Relaxed structures from a DFT study of SbMe3 adsorbed on α-cristobalite SiO2(101) with 4.9 single silanols per nm²

They can include metastable forms and reference structures, such as a clean host or a free molecule. Learned potentials proposed many of the starting structures, and made any amorphous part.

A slab (C3H25O64SbSi32), relaxed in r2SCAN+rVV10 with the first 40 atoms held:
125
Lattice="12.8567 0 0 -2.0524 12.6918 0 0 0 29" pbc="T T F"
H 7.08 2.814 5
H 3.353 5.987 5
H -0.375 9.16 5
H 8.755 12.333 5
H 1.73 0.184 5.474
H 10.859 3.357 5.474
H 7.132 6.53 5.474
H 3.405 9.703 5.474
O 5.86 1.102 6.332
O 2.133 4.275 6.332
O 11.262 7.448 6.332
O 7.535 10.621 6.332
Si 6.589 2.542 6.355
Si 2.862 5.715 6.355
Si -0.866 8.888 6.355
Si 8.264 12.061 6.355
Si 2.254 0.294 6.843
O 9.267 0.518 6.773
Si 11.383 3.467 6.843
O 5.539 3.691 6.773
Si 7.656 6.64 6.843
O 1.812 6.864 6.773
Si 3.929 9.813 6.843
O 10.941 10.037 6.773
O 0 2.816 6.898
O 9.129 5.989 6.898
O 5.402 9.162 6.898
O 1.675 12.335 6.898
Si 5.232 0.017 7.345
O 2.383 1.84 7.29
Si 1.505 3.19 7.345
O 11.512 5.013 7.29
Si 10.634 6.363 7.345
O 7.785 8.186 7.29
Si 6.907 9.536 7.345
O 4.058 11.358 7.29
O 7.806 2.577 7.414
O 4.078 5.75 7.414
O 0.351 8.923 7.414
O 9.48 12.096 7.414
Si 9.108 1.72 7.852
O 10.408 2.677 7.863
Si 5.378 4.891 7.853
O 6.679 5.848 7.863
Si 1.65 8.065 7.851
O 2.952 9.021 7.865
Si 10.776 11.237 7.851
O -0.774 12.189 7.864
O 5.258 0.633 8.836
O 1.534 3.831 8.825
O 10.667 7.009 8.821
O 6.91 10.18 8.824
O 1.459 7.484 9.347
O 10.544 10.667 9.344
O 8.934 1.155 9.354
O 5.188 4.314 9.35
O 0.108 2.146 10.24
O 9.185 5.352 10.21
Si 4.6 0.412 10.289
Si 0.871 3.574 10.267
Si 9.983 6.76 10.254
O 5.452 8.543 10.264
Si 6.25 9.956 10.277
O 1.706 11.719 10.284
O 3.608 1.65 10.603
O -0.16 4.772 10.602
O 8.97 7.969 10.587
O 5.248 11.17 10.628
Si 9.411 1.384 10.886
Si 5.666 4.54 10.882
Si 1.923 7.698 10.883
Si 11.047 10.848 10.871
O -0.342 10.204 11.039
O 10.88 0.768 11.141
O 7.136 3.927 11.131
O 3.393 7.085 11.142
O 5.783 6.111 11.233
O 9.534 2.954 11.25
O 2.037 9.264 11.26
O -1.67 12.409 11.269
O 5.751 0.411 11.423
Si 12.433 1.112 11.38
O 2.028 3.61 11.399
Si 8.681 4.318 11.359
O 11.135 6.754 11.391
Si 4.938 7.478 11.376
O 7.426 9.955 11.385
Si 1.182 10.631 11.363
Si -0.394 5.901 11.741
Si 8.735 9.08 11.745
O 8.349 0.633 11.835
Si 3.359 2.76 11.754
O 4.615 3.775 11.848
O 0.865 6.914 11.827
O 10.012 10.068 11.841
Si 5.056 12.292 11.791
O -0.184 1.801 12.839
O 8.899 5.025 12.815
O 1.374 11.308 12.829
O 5.124 8.116 12.863
H 6.035 8.271 13.148
H 0.723 1.755 13.174
O 3.015 2.031 13.17
H 9.796 4.97 13.171
O -0.712 5.186 13.171
O 8.385 8.338 13.151
H -0.374 4.292 13.3
H 8.672 7.423 13.251
O 4.965 11.625 13.261
H 3.455 1.193 13.354
H 4.395 10.858 13.373
H 1.628 10.694 13.541
H 3.256 6.375 13.922
H 1.57 6.299 14.477
C 2.579 6.613 14.74
Sb 2.582 8.733 15.11
H 2.902 6.105 15.648
H 5.263 8.653 15.564
C 4.417 8.793 16.234
H 0.282 8.385 16.529
H 4.512 9.756 16.732
C 1.3 8.611 16.842
H 4.402 7.996 16.977
H 1.303 9.56 17.376
H 1.661 7.822 17.5

A slab (C3H25O64SbSi32), relaxed in r2SCAN+rVV10 with the first 40 atoms held:
125
Lattice="12.8567 0 0 -2.0524 12.6918 0 0 0 29" pbc="T T F"
H 7.08 2.814 5
H 3.353 5.987 5
H -0.375 9.16 5
H 8.755 12.333 5
H 1.73 0.184 5.474
H 10.859 3.357 5.474
H 7.132 6.53 5.474
H 3.405 9.703 5.474
O 5.86 1.102 6.332
O 2.133 4.275 6.332
O 11.262 7.448 6.332
O 7.535 10.621 6.332
Si 6.589 2.542 6.355
Si 2.862 5.715 6.355
Si -0.866 8.888 6.355
Si 8.264 12.061 6.355
Si 2.254 0.294 6.843
O 9.267 0.518 6.773
Si 11.383 3.467 6.843
O 5.539 3.691 6.773
Si 7.656 6.64 6.843
O 1.812 6.864 6.773
Si 3.929 9.813 6.843
O 10.941 10.037 6.773
O 0 2.816 6.898
O 9.129 5.989 6.898
O 5.402 9.162 6.898
O 1.675 12.335 6.898
Si 5.232 0.017 7.345
O 2.383 1.84 7.29
Si 1.505 3.19 7.345
O 11.512 5.013 7.29
Si 10.634 6.363 7.345
O 7.785 8.186 7.29
Si 6.907 9.536 7.345
O 4.058 11.358 7.29
O 7.806 2.577 7.414
O 4.078 5.75 7.414
O 0.351 8.923 7.414
O 9.48 12.096 7.414
Si 9.108 1.72 7.851
O 10.408 2.677 7.863
Si 5.377 4.891 7.853
O 6.679 5.847 7.864
Si 1.65 8.066 7.852
O 2.953 9.02 7.865
Si 10.776 11.237 7.851
O -0.774 12.188 7.865
O 5.263 0.636 8.834
O 1.533 3.83 8.825
O 10.668 7.008 8.821
O 6.909 10.179 8.825
O 5.186 4.311 9.349
O 10.541 10.666 9.343
O 8.934 1.154 9.353
O 1.46 7.494 9.352
O 0.11 2.143 10.24
O 9.189 5.347 10.21
Si 4.602 0.404 10.285
Si 0.874 3.571 10.269
Si 9.986 6.757 10.255
O 5.459 8.536 10.265
Si 6.253 9.951 10.278
O 1.716 11.706 10.267
O 3.603 1.636 10.601
O -0.157 4.768 10.608
O 8.971 7.963 10.59
O 5.247 11.161 10.633
Si 9.412 1.38 10.885
Si 5.665 4.531 10.882
Si 1.924 7.7 10.889
Si 11.048 10.846 10.869
O -0.34 10.204 11.03
O 10.881 0.764 11.139
O 7.138 3.923 11.127
O 3.394 7.087 11.143
O 5.779 6.101 11.237
O 9.535 2.95 11.253
O 2.035 9.263 11.284
O -1.668 12.406 11.269
O 5.75 0.404 11.421
Si 12.434 1.108 11.379
O 2.032 3.603 11.398
Si 8.682 4.314 11.358
O 11.138 6.752 11.391
Si 4.941 7.473 11.377
O 7.431 9.953 11.384
Si 1.181 10.634 11.359
Si -0.391 5.898 11.745
Si 8.738 9.076 11.745
O 8.35 0.627 11.833
Si 3.359 2.747 11.753
O 4.618 3.759 11.845
O 0.869 6.91 11.831
O 10.017 10.063 11.841
Si 5.057 12.287 11.792
O -0.183 1.796 12.839
O 8.898 5.022 12.814
O 1.359 11.337 12.814
O 5.129 8.111 12.863
H 6.042 8.262 13.146
H 0.724 1.752 13.173
O 3.017 2.014 13.167
H 9.795 4.966 13.171
O -0.714 5.187 13.176
O 8.386 8.336 13.153
H 3.429 1.157 13.329
H -0.369 4.297 13.311
H 8.674 7.422 13.253
O 4.965 11.628 13.265
H 4.367 10.884 13.391
H 1.659 10.75 13.532
H 3.232 6.497 13.995
H 1.555 6.501 14.584
C 2.582 6.777 14.821
Sb 2.686 8.901 15.145
H 5.386 8.813 15.514
H 2.901 6.273 15.733
C 4.558 8.931 16.209
H 0.425 8.694 16.654
H 4.662 9.884 16.726
H 4.568 8.117 16.934
C 1.464 8.88 16.923
H 1.531 9.84 17.432
H 1.813 8.09 17.589

A slab (C3H25O64SbSi32), relaxed in r2SCAN+rVV10 with the first 40 atoms held:
125
Lattice="12.8567 0 0 -2.0524 12.6918 0 0 0 29" pbc="T T F"
H 7.08 2.814 5
H 3.353 5.987 5
H -0.375 9.16 5
H 8.755 12.333 5
H 1.73 0.184 5.474
H 10.859 3.357 5.474
H 7.132 6.53 5.474
H 3.405 9.703 5.474
O 5.86 1.102 6.332
O 2.133 4.275 6.332
O 11.262 7.448 6.332
O 7.535 10.621 6.332
Si 6.589 2.542 6.355
Si 2.862 5.715 6.355
Si -0.866 8.888 6.355
Si 8.264 12.061 6.355
Si 2.254 0.294 6.843
O 9.267 0.518 6.773
Si 11.383 3.467 6.843
O 5.539 3.691 6.773
Si 7.656 6.64 6.843
O 1.812 6.864 6.773
Si 3.929 9.813 6.843
O 10.941 10.037 6.773
O 0 2.816 6.898
O 9.129 5.989 6.898
O 5.402 9.162 6.898
O 1.675 12.335 6.898
Si 5.232 0.017 7.345
O 2.383 1.84 7.29
Si 1.505 3.19 7.345
O 11.512 5.013 7.29
Si 10.634 6.363 7.345
O 7.785 8.186 7.29
Si 6.907 9.536 7.345
O 4.058 11.358 7.29
O 7.806 2.577 7.414
O 4.078 5.75 7.414
O 0.351 8.923 7.414
O 9.48 12.096 7.414
Si 10.78 11.237 7.848
Si 9.101 1.718 7.852
O 10.408 2.67 7.865
Si 5.38 4.893 7.852
O 6.681 5.85 7.862
Si 1.651 8.066 7.853
O 2.953 9.02 7.863
O -0.777 12.195 7.864
O 5.243 0.666 8.82
O 1.52 3.798 8.841
O 10.661 7.004 8.825
O 6.941 10.183 8.82
O 8.87 1.148 9.344
O 10.594 10.633 9.335
O 5.206 4.33 9.354
O 1.462 7.502 9.357
O 9.243 5.319 10.247
O 5.461 8.526 10.213
O 1.721 11.72 10.243
Si 4.574 0.439 10.267
O 0.01 2.23 10.331
Si 0.872 3.6 10.305
Si 10 6.751 10.269
Si 6.256 9.937 10.253
O 3.571 1.653 10.613
O -0.102 4.852 10.615
O 8.963 7.946 10.603
O 5.241 11.144 10.584
Si 9.371 1.328 10.874
Si 5.683 4.558 10.887
Si 1.943 7.732 10.888
Si 11.06 10.869 10.866
O 10.836 0.68 11.046
O 7.153 3.944 11.14
O 3.41 7.111 11.135
O -0.327 10.263 11.144
O 2.068 9.302 11.246
O -1.683 12.44 11.202
O 9.511 2.889 11.272
O 5.803 6.127 11.254
O 5.745 0.435 11.381
Si 12.361 1.101 11.374
O 2.032 3.592 11.429
Si 8.707 4.284 11.383
O 11.155 6.8 11.401
Si 4.956 7.494 11.362
O 7.407 9.934 11.391
Si 1.216 10.668 11.372
Si 8.736 9.081 11.736
Si 5.002 12.254 11.741
O 8.331 0.551 11.841
Si 3.384 2.765 11.786
O 4.621 3.804 11.834
Si -0.364 5.962 11.763
O 9.998 10.092 11.814
O 0.89 6.978 11.857
O 8.945 4.971 12.844
O 5.176 8.201 12.818
O 1.419 11.343 12.844
O 12.565 1.702 12.869
H 2.336 11.442 13.138
O 4.646 11.51 13.146
O 3.286 2.07 13.242
H 9.849 4.921 13.183
O -0.714 5.246 13.184
H 6.071 8.141 13.178
O 8.427 8.377 13.174
H 2.926 1.18 13.289
H 8.776 7.49 13.317
H 4.949 10.602 13.255
H -0.208 4.467 13.432
H -0.101 1.034 13.547
H -1.348 8.904 13.587
H 0.271 9.334 14.174
C -0.786 9.303 14.429
Sb -1.458 11.299 14.896
H -0.936 8.676 15.308
H 8.989 10.155 15.4
C 9.705 10.642 16.062
H 0.895 11.707 16.197
H 9.225 11.489 16.549
C -0.116 11.541 16.567
H 10.044 9.931 16.815
H -0.136 10.64 17.18
H -0.418 12.397 17.169

A slab (C3H25O64SbSi32), relaxed in r2SCAN+rVV10 with the first 40 atoms held:
125
Lattice="12.8567 0 0 -2.0524 12.6918 0 0 0 29" pbc="T T F"
H 7.08 2.814 5
H 3.353 5.987 5
H -0.375 9.16 5
H 8.755 12.333 5
H 1.73 0.184 5.474
H 10.859 3.357 5.474
H 7.132 6.53 5.474
H 3.405 9.703 5.474
O 5.86 1.102 6.332
O 2.133 4.275 6.332
O 11.262 7.448 6.332
O 7.535 10.621 6.332
Si 6.589 2.542 6.355
Si 2.862 5.715 6.355
Si -0.866 8.888 6.355
Si 8.264 12.061 6.355
Si 2.254 0.294 6.843
O 9.267 0.518 6.773
Si 11.383 3.467 6.843
O 5.539 3.691 6.773
Si 7.656 6.64 6.843
O 1.812 6.864 6.773
Si 3.929 9.813 6.843
O 10.941 10.037 6.773
O 0 2.816 6.898
O 9.129 5.989 6.898
O 5.402 9.162 6.898
O 1.675 12.335 6.898
Si 5.232 0.017 7.345
O 2.383 1.84 7.29
Si 1.505 3.19 7.345
O 11.512 5.013 7.29
Si 10.634 6.363 7.345
O 7.785 8.186 7.29
Si 6.907 9.536 7.345
O 4.058 11.358 7.29
O 7.806 2.577 7.414
O 4.078 5.75 7.414
O 0.351 8.923 7.414
O 9.48 12.096 7.414
Si 1.651 8.064 7.849
Si 9.108 1.72 7.852
O 10.408 2.677 7.863
Si 5.378 4.893 7.854
O 6.68 5.847 7.863
O 2.951 9.021 7.865
Si 10.776 11.237 7.851
O -0.774 12.189 7.864
O 5.249 0.626 8.84
O 1.534 3.83 8.825
O 10.667 7.011 8.82
O 6.915 10.183 8.822
O 1.464 7.465 9.338
O 10.544 10.666 9.343
O 8.934 1.156 9.354
O 5.189 4.329 9.357
O 0.108 2.151 10.247
O 9.183 5.357 10.212
O 5.442 8.549 10.249
Si 4.598 0.427 10.302
Si 0.869 3.58 10.267
Si 9.979 6.766 10.252
Si 6.246 9.958 10.269
O 1.685 11.748 10.324
O 3.622 1.679 10.611
O -0.164 4.78 10.596
O 8.966 7.975 10.582
O 5.245 11.175 10.612
Si 9.408 1.387 10.887
Si 5.667 4.561 10.889
Si 1.927 7.699 10.87
Si 11.044 10.849 10.873
O -0.349 10.201 11.046
O 10.878 0.774 11.145
O 7.134 3.941 11.139
O 3.394 7.091 11.149
O 5.789 6.13 11.248
O 2.04 9.27 11.211
O 9.528 2.957 11.25
O -1.672 12.41 11.267
O 5.756 0.419 11.428
Si 12.432 1.113 11.383
O 2.023 3.626 11.402
Si 8.681 4.324 11.362
O 11.131 6.763 11.39
Si 4.938 7.496 11.378
O 7.417 9.955 11.383
Si 1.176 10.625 11.373
Si -0.397 5.909 11.733
Si 8.727 9.083 11.742
O 8.345 0.635 11.834
Si 3.36 2.787 11.761
O 0.863 6.923 11.818
O 10.003 10.073 11.841
Si 5.057 12.287 11.786
O 4.612 3.804 11.857
O -0.182 1.797 12.844
O 8.905 5.03 12.818
O 5.137 8.168 12.851
O 1.378 11.241 12.863
H 6.053 8.27 13.148
O 8.376 8.338 13.146
H 0.724 1.748 13.18
O 3.01 2.066 13.18
H 9.802 4.969 13.174
O -0.712 5.197 13.165
O 4.959 11.592 13.241
H -0.351 4.316 13.312
H 8.676 7.428 13.252
H 4.594 10.704 13.29
H 3.506 1.276 13.416
H 1.564 10.579 13.549
H 2.393 5.803 13.617
H 3.955 6.256 14.327
C 2.882 6.204 14.502
Sb 2.137 8.182 14.93
H -0.321 7.038 15.123
H 2.676 5.567 15.363
C 0.321 7.498 15.874
H -0.203 8.334 16.333
H 4.306 8.562 16.533
H 0.571 6.76 16.636
C 3.255 8.394 16.763
H 2.879 9.242 17.334
H 3.153 7.483 17.353
